Relaxed point defects in ScTaO4 (P2/c)

Each is one defect in a periodic cell, named by the atoms that it adds and removes. Nearby atoms may have rearranged, and its site needn't be the most stable one. Unless it was free, the lattice is the bulk crystal's, which may come from another functional.

P in place of one O atom (O63PSc16Ta16, charge -1), loosely relaxed in r2SCAN:
96
Lattice="9.613 -5.6896 -0.0004 -9.613 -5.6896 0.0004 0.252 -5.6896 -10.2183" pbc="T T T"
P 1.152 -14.622 -10.019
O -3.203 -9.181 -9.898
O 6.385 -9.156 -9.872
O 1.579 -9.086 -9.911
O 6.188 -12.055 -9.727
O -3.48 -12.035 -9.704
O 1.546 -11.781 -9.744
O 1.322 -6.376 -9.726
Ta 2.676 -13.118 -8.995
Sc 0.233 -10.347 -8.956
Ta -2.248 -7.619 -8.951
Ta -2.218 -13.216 -8.933
Sc -4.626 -10.365 -8.945
Sc 5.04 -10.389 -8.894
Ta 2.614 -7.519 -8.949
Sc 9.618 -10.641 -8.795
O -0.9 -12.075 -8.186
O -5.771 -12.007 -8.146
O 3.958 -11.989 -8.069
O -1.211 -14.851 -7.981
O -1.184 -9.198 -7.982
O -5.95 -9.107 -7.996
O 3.636 -9.135 -8.024
O -1.014 -6.513 -8.011
O 1.647 -13.513 -7.272
O -3.31 -7.994 -7.332
O 1.529 -7.941 -7.348
O 6.312 -7.939 -7.317
O -3.493 -10.745 -7.193
O 1.3 -10.71 -7.181
O 1.284 -5.04 -7.155
O 6.14 -10.736 -7.141
Sc 0.181 -12.392 -6.4
Ta -2.249 -9.578 -6.373
Ta 2.578 -9.562 -6.403
Ta -7.077 -9.51 -6.425
Sc -4.632 -6.724 -6.352
Sc 4.965 -6.664 -6.406
Ta 7.372 -9.547 -6.346
Sc 0.182 -6.776 -6.3
O -0.996 -10.752 -5.586
O -5.818 -10.698 -5.608
O 3.818 -10.728 -5.575
O -0.99 -5.049 -5.57
O 3.607 -7.928 -5.516
O -5.989 -7.954 -5.38
O -1.213 -7.977 -5.413
O 8.393 -7.924 -5.441
O -8.152 -9.114 -4.79
O -3.328 -9.136 -4.78
O 1.478 -9.104 -4.835
O 6.283 -9.121 -4.751
O 1.265 -12.02 -4.643
O -3.513 -6.338 -4.614
O 1.294 -6.299 -4.647
O 6.058 -6.323 -4.635
Sc -4.738 -10.314 -3.855
Sc 0.119 -10.348 -3.851
Ta 2.574 -7.483 -3.893
Sc 4.931 -10.393 -3.833
Ta -7.122 -7.519 -3.823
Ta -2.287 -7.53 -3.796
Ta 7.301 -7.499 -3.837
Sc 0.126 -4.7 -3.811
O 3.777 -6.296 -3.054
O -1.048 -12.023 -3.048
O 3.609 -9.071 -2.98
O -1.015 -6.38 -3.016
O -5.861 -6.334 -3.03
O -1.276 -9.156 -2.858
O -6.105 -9.127 -2.863
O -1.265 -3.452 -2.893
O 1.461 -7.928 -2.388
O -3.447 -7.954 -2.266
O 1.254 -10.789 -2.164
O 6.253 -7.916 -2.214
O 1.394 -2.262 -2.232
O 1.224 -5.061 -2.078
O -3.595 -5.047 -2.068
O 5.973 -5.012 -2.104
Ta 2.484 -9.559 -1.387
Ta -2.392 -9.551 -1.263
Sc -4.773 -6.698 -1.271
Sc 4.87 -6.661 -1.303
Ta -2.321 -3.877 -1.293
Ta 2.434 -3.871 -1.258
Sc 0.034 -1.004 -1.294
Sc 0.133 -6.798 -1.202
O -1.238 -10.818 -0.472
O -1.094 -5.054 -0.491
O -5.924 -5.033 -0.492
O 3.721 -5.013 -0.466
O 3.523 -7.9 -0.353
O -1.541 -7.837 -0.414
O -6.162 -7.912 -0.334
O -1.335 -2.275 -0.312

P in place of one O atom (O63PSc16Ta16, charge +1), loosely relaxed in r2SCAN:
96
Lattice="9.613 -5.6896 -0.0004 -9.613 -5.6896 0.0004 0.252 -5.6896 -10.2183" pbc="T T T"
P 0.864 -14.524 -9.982
O -3.075 -14.802 -9.924
O -3.249 -9.166 -9.908
O 1.593 -9.08 -9.93
O 1.489 -11.779 -9.767
O -3.377 -12.066 -9.738
O 6.159 -12.048 -9.728
O 1.34 -6.358 -9.742
Sc -4.645 -10.364 -8.95
Ta 2.615 -7.522 -8.956
Ta -2.182 -13.248 -8.87
Ta 2.62 -13.036 -8.914
Sc 0.201 -10.306 -8.949
Sc 5.076 -10.344 -8.931
Ta -2.289 -7.627 -8.934
Sc -0.003 -5.05 -8.768
O -0.877 -12.07 -8.184
O -5.75 -12.016 -8.173
O 3.938 -11.934 -8.091
O -6.105 -9.135 -8.124
O -1.193 -14.88 -7.953
O -1.233 -9.206 -7.965
O 3.66 -9.12 -8.018
O -1.056 -6.549 -7.966
O 1.529 -7.939 -7.367
O -3.372 -8.003 -7.328
O 6.359 -7.897 -7.336
O 1.633 -13.477 -7.241
O -3.532 -10.735 -7.194
O 1.3 -10.701 -7.198
O 6.129 -10.703 -7.159
O 1.265 -5.06 -7.14
Sc 0.156 -12.367 -6.369
Ta -2.297 -9.576 -6.351
Ta 2.578 -9.555 -6.414
Ta -7.102 -9.513 -6.442
Sc 4.939 -6.663 -6.413
Ta 7.387 -9.565 -6.323
Sc 0.175 -6.821 -6.273
Sc -4.631 -6.678 -6.347
O -1.027 -10.753 -5.587
O -5.829 -10.692 -5.64
O 3.806 -10.717 -5.564
O -1.003 -5.08 -5.566
O 3.596 -7.923 -5.497
O -1.24 -7.985 -5.397
O -5.986 -7.945 -5.428
O 8.392 -7.943 -5.421
O 1.448 -9.072 -4.856
O -8.146 -9.087 -4.812
O 6.267 -9.116 -4.757
O -3.347 -9.127 -4.729
O 6.04 -6.324 -4.655
O 1.275 -11.994 -4.639
O -3.529 -6.335 -4.591
O 1.281 -6.268 -4.637
Sc -4.761 -10.355 -3.879
Sc 0.113 -10.356 -3.873
Ta -7.088 -7.497 -3.854
Ta 2.529 -7.475 -3.904
Sc 0.112 -4.614 -3.862
Sc 4.916 -10.374 -3.824
Ta -2.286 -7.514 -3.786
Ta 7.275 -7.493 -3.833
O -1.072 -12.016 -3.046
O -5.842 -6.331 -3.027
O -1.016 -6.329 -3.042
O 3.756 -6.323 -3.045
O -1.267 -9.163 -2.872
O -6.055 -9.101 -2.88
O 3.517 -9.107 -2.946
O -1.279 -3.424 -2.876
O 1.409 -7.896 -2.37
O 1.432 -2.234 -2.254
O 6.212 -7.92 -2.218
O 1.202 -10.767 -2.143
O -3.293 -7.911 -2.125
O 5.973 -5.075 -2.112
O -3.623 -5.029 -2.061
O 1.239 -4.977 -2.133
Ta 2.415 -9.533 -1.396
Ta -2.372 -9.661 -1.34
Sc -4.754 -6.679 -1.268
Sc 4.8 -6.714 -1.271
Sc 0.179 -6.563 -1.34
Ta -2.349 -3.857 -1.291
Ta 2.478 -3.815 -1.276
Sc 0.024 -1.046 -1.306
O -1.227 -10.874 -0.464
O -1.123 -5.066 -0.501
O -5.996 -5.001 -0.48
O 3.728 -5.005 -0.479
O -6.125 -7.917 -0.333
O 3.372 -7.921 -0.312
O -1.354 -2.293 -0.283
O -0.891 -8.106 -0.243

P in place of one O atom (O63PSc16Ta16, charge +3), loosely relaxed in r2SCAN:
96
Lattice="9.613 -5.6896 -0.0004 -9.613 -5.6896 0.0004 0.252 -5.6896 -10.2183" pbc="T T T"
O -3.241 -14.71 -9.975
O -3.317 -9.07 -9.886
O 1.566 -9.077 -9.893
O 1.394 -6.298 -9.782
O -3.351 -11.984 -9.668
O 6.173 -11.96 -9.706
O 1.346 -11.882 -9.688
Sc 0.141 -16.211 -8.904
Ta -2.107 -13.197 -8.912
Sc -4.603 -10.369 -8.897
Sc 0.199 -10.255 -8.878
Sc 5.049 -10.266 -8.928
Ta -2.258 -7.513 -8.913
Ta 2.603 -7.507 -8.912
Ta 2.539 -12.981 -8.746
O -5.765 -12.025 -8.099
O -0.905 -11.997 -8.121
O 3.904 -11.911 -8.083
O -6.101 -9.104 -8.101
O -0.95 -6.351 -8.115
O -1.122 -14.835 -8.016
O -1.221 -9.106 -7.968
O 3.643 -9.102 -7.939
O 6.378 -7.951 -7.353
O 1.458 -13.625 -7.309
O -3.339 -7.954 -7.321
O 1.498 -7.965 -7.332
O 1.34 -10.754 -7.157
O -3.532 -10.74 -7.167
O 6.146 -10.718 -7.179
O 1.304 -5.075 -7.188
Ta -7.037 -9.592 -6.438
Ta -2.299 -9.554 -6.379
Ta 2.563 -9.56 -6.35
Ta 7.415 -9.552 -6.409
Sc -4.629 -6.666 -6.364
Sc 4.99 -6.734 -6.403
Sc 0.11 -12.371 -6.346
Sc 0.159 -6.729 -6.344
O -1.046 -10.756 -5.608
O -5.812 -10.729 -5.602
O -0.986 -5.058 -5.58
O 3.828 -10.712 -5.544
O -6.029 -7.95 -5.482
O -1.202 -7.976 -5.426
O 8.41 -7.958 -5.408
O 3.559 -7.897 -5.427
O -8.14 -9.162 -4.799
O -3.34 -9.135 -4.765
O 6.286 -9.11 -4.832
O 1.475 -9.151 -4.708
O 1.258 -12.052 -4.608
O -3.526 -6.356 -4.631
O 1.239 -6.365 -4.568
O 6.035 -6.345 -4.631
Sc -0.006 -10.392 -3.889
Sc 5.088 -10.396 -3.908
Ta -7.171 -7.658 -3.907
Ta 2.524 -7.523 -3.856
Sc -4.711 -10.379 -3.835
Ta -2.263 -7.54 -3.838
Ta 7.273 -7.529 -3.832
Sc 0.051 -4.666 -3.807
O -1.117 -12.036 -3.03
O 3.552 -9.238 -2.98
O 3.748 -6.376 -3.008
O -5.902 -6.345 -2.965
O -1.072 -6.318 -3.016
O -6.088 -9.133 -2.874
O -1.244 -9.122 -2.871
O -1.327 -3.444 -2.839
O -3.356 -7.977 -2.267
O 6.159 -7.952 -2.236
O 1.419 -2.226 -2.232
O 0.999 -10.834 -2.121
O 1.151 -4.983 -2.059
O 6.012 -5.035 -2.077
O 1.458 -7.784 -2.003
O -3.665 -5.081 -2.028
Ta 2.807 -10.598 -1.901
Ta -2.34 -9.551 -1.283
Sc 4.881 -6.62 -1.257
Ta -2.46 -3.84 -1.253
Ta 2.428 -3.844 -1.25
Sc -0.061 -1.111 -1.278
Sc -0.077 -6.515 -1.205
Sc -4.589 -6.919 -1.101
P 2.043 -8.575 -0.71
O -1.126 -10.744 -0.458
O 3.688 -5.007 -0.457
O -5.86 -5.293 -0.369
O -1.185 -4.966 -0.406
O -1.294 -7.936 -0.316
O 3.376 -7.758 -0.251
O 3.461 -2.279 -0.276
O -1.424 -2.244 -0.282

P in place of one O atom (O63PSc16Ta16, atomic moments summing to 0.6 μB), loosely relaxed in r2SCAN:
96
Lattice="9.613 -5.6896 -0.0004 -9.613 -5.6896 0.0004 0.252 -5.6896 -10.2183" pbc="T T T"
P 1.138 -14.668 -9.973
O -3.19 -14.827 -9.895
O -3.222 -9.179 -9.902
O 1.586 -9.099 -9.915
O 1.5 -11.821 -9.753
O -3.429 -12.046 -9.731
O 6.179 -12.048 -9.722
O 1.318 -6.38 -9.725
Ta 2.69 -13.058 -8.953
Ta -2.184 -13.224 -8.932
Sc -4.622 -10.376 -8.94
Sc 5.062 -10.353 -8.903
Sc 0.216 -10.334 -8.947
Ta -2.273 -7.629 -8.946
Ta 2.611 -7.525 -8.948
Sc 9.575 -10.688 -8.779
O -0.892 -12.068 -8.177
O -5.762 -12.016 -8.157
O 3.968 -11.958 -8.067
O -6.014 -9.121 -8.063
O -1.2 -14.859 -7.97
O -1.208 -9.209 -7.977
O 3.645 -9.128 -8.012
O -1.038 -6.543 -7.983
O 1.524 -7.944 -7.351
O 1.651 -13.494 -7.275
O -3.341 -8.009 -7.331
O 6.336 -7.93 -7.337
O -3.505 -10.751 -7.193
O 1.306 -10.708 -7.188
O 1.27 -5.047 -7.157
O 6.143 -10.725 -7.145
Sc 0.178 -12.386 -6.389
Ta -2.267 -9.585 -6.365
Ta 2.578 -9.557 -6.398
Ta -7.085 -9.516 -6.439
Sc 4.962 -6.678 -6.411
Ta 7.376 -9.543 -6.339
Sc 0.179 -6.791 -6.287
Sc -4.618 -6.707 -6.342
O -1.004 -10.757 -5.587
O -5.821 -10.694 -5.63
O 3.819 -10.722 -5.571
O -0.993 -5.054 -5.571
O 3.593 -7.916 -5.503
O -1.22 -7.985 -5.41
O -5.987 -7.949 -5.405
O 8.396 -7.927 -5.43
O -8.149 -9.102 -4.809
O -3.334 -9.131 -4.763
O 1.468 -9.093 -4.829
O 6.276 -9.111 -4.755
O 1.273 -12.012 -4.642
O -3.512 -6.337 -4.606
O 1.284 -6.284 -4.636
O 6.051 -6.322 -4.643
Sc 0.114 -10.358 -3.862
Sc -4.741 -10.333 -3.864
Ta 2.549 -7.476 -3.888
Sc 4.941 -10.392 -3.838
Ta -7.105 -7.513 -3.839
Ta -2.281 -7.531 -3.795
Ta 7.293 -7.493 -3.834
Sc 0.121 -4.657 -3.834
O -1.053 -12.02 -3.044
O 3.599 -9.075 -2.981
O -1.014 -6.357 -3.028
O -5.856 -6.328 -3.028
O 3.766 -6.301 -3.048
O -1.268 -9.157 -2.868
O -6.084 -9.118 -2.87
O -1.272 -3.44 -2.888
O 1.449 -7.92 -2.353
O 1.248 -10.785 -2.161
O -3.389 -7.935 -2.218
O 6.24 -7.914 -2.213
O 1.407 -2.256 -2.244
O -3.606 -5.042 -2.067
O 1.22 -5.034 -2.092
O 5.977 -5.024 -2.103
Ta 2.509 -9.582 -1.429
Ta -2.373 -9.577 -1.283
Sc -4.762 -6.705 -1.274
Sc 0.127 -6.701 -1.267
Sc 4.85 -6.67 -1.291
Ta -2.335 -3.869 -1.294
Ta 2.45 -3.853 -1.267
Sc 0.03 -1.029 -1.296
O -1.229 -10.84 -0.471
O -1.104 -5.054 -0.497
O -5.938 -5.035 -0.483
O 3.712 -5.017 -0.458
O -1.339 -7.934 -0.355
O -6.154 -7.917 -0.334
O 3.478 -7.91 -0.336
O -1.345 -2.282 -0.3

P in place of one O atom (O63PSc16Ta16, charge +2, atomic moments summing to 0.6 μB), loosely relaxed in r2SCAN:
96
Lattice="9.613 -5.6896 -0.0004 -9.613 -5.6896 0.0004 0.252 -5.6896 -10.2183" pbc="T T T"
P 0.744 -14.561 -10.032
O -3.072 -14.787 -9.929
O -3.254 -9.165 -9.91
O 1.6 -9.11 -9.924
O 1.443 -11.927 -9.761
O -3.389 -12.061 -9.741
O 6.162 -12.04 -9.723
O 1.336 -6.343 -9.722
Sc -4.633 -10.385 -8.951
Ta 2.61 -7.526 -8.95
Ta 2.694 -13.049 -8.87
Sc 0.204 -10.339 -8.942
Sc 5.09 -10.313 -8.941
Ta -2.295 -7.637 -8.937
Ta -2.213 -13.237 -8.845
Sc -0.028 -5.071 -8.712
O -0.893 -12.074 -8.169
O -5.756 -12.021 -8.17
O 3.936 -11.927 -8.095
O -6.095 -9.136 -8.123
O -1.21 -14.874 -7.956
O -1.233 -9.224 -7.973
O 3.659 -9.127 -8.014
O -1.066 -6.57 -7.944
O 1.525 -7.955 -7.366
O 1.582 -13.533 -7.316
O -3.376 -8.016 -7.329
O 6.333 -7.905 -7.328
O -3.53 -10.749 -7.194
O 1.318 -10.728 -7.202
O 6.123 -10.704 -7.163
O 1.272 -5.077 -7.131
Sc 0.156 -12.374 -6.363
Ta -2.293 -9.592 -6.355
Ta 2.58 -9.56 -6.407
Ta -7.101 -9.529 -6.431
Sc 4.932 -6.663 -6.403
Ta 7.379 -9.567 -6.316
Sc 0.18 -6.847 -6.258
Sc -4.606 -6.684 -6.331
O -1.021 -10.761 -5.583
O -5.833 -10.698 -5.632
O 3.815 -10.723 -5.57
O -1.003 -5.084 -5.579
O -6.006 -7.933 -5.458
O 3.598 -7.926 -5.497
O -1.238 -8.001 -5.394
O 8.395 -7.947 -5.419
O -8.15 -9.072 -4.827
O 1.452 -9.065 -4.849
O 6.272 -9.112 -4.752
O -3.349 -9.127 -4.735
O 6.044 -6.319 -4.652
O 1.276 -11.984 -4.631
O -3.525 -6.336 -4.594
O 1.285 -6.251 -4.636
Sc -4.755 -10.356 -3.88
Sc 0.115 -10.353 -3.868
Ta -7.084 -7.49 -3.855
Ta 2.532 -7.457 -3.918
Sc 0.103 -4.59 -3.879
Sc 4.935 -10.379 -3.833
Ta -2.285 -7.524 -3.793
Ta 7.283 -7.483 -3.829
O -1.022 -6.317 -3.069
O -1.069 -12.003 -3.031
O -5.843 -6.32 -3.034
O 3.763 -6.32 -3.041
O -1.261 -9.153 -2.864
O -6.049 -9.091 -2.89
O 3.547 -9.101 -2.948
O -1.275 -3.415 -2.874
O 1.434 -7.876 -2.364
O 1.438 -2.213 -2.252
O 6.215 -7.916 -2.217
O 1.187 -10.708 -2.088
O -3.295 -7.917 -2.128
O 5.973 -5.083 -2.108
O -3.613 -5.031 -2.064
O 1.238 -4.955 -2.141
Ta -2.388 -9.656 -1.352
Ta 2.474 -9.495 -1.421
Sc 0.172 -6.524 -1.394
Sc -4.758 -6.675 -1.277
Sc 4.809 -6.709 -1.272
Ta -2.348 -3.85 -1.292
Ta 2.488 -3.801 -1.281
Sc 0.031 -1.036 -1.294
O -1.114 -5.058 -0.503
O -5.984 -4.991 -0.491
O 3.716 -5.011 -0.473
O -1.19 -10.813 -0.447
O -0.892 -8.066 -0.257
O -6.128 -7.914 -0.33
O 3.363 -7.933 -0.308
O -1.357 -2.272 -0.286
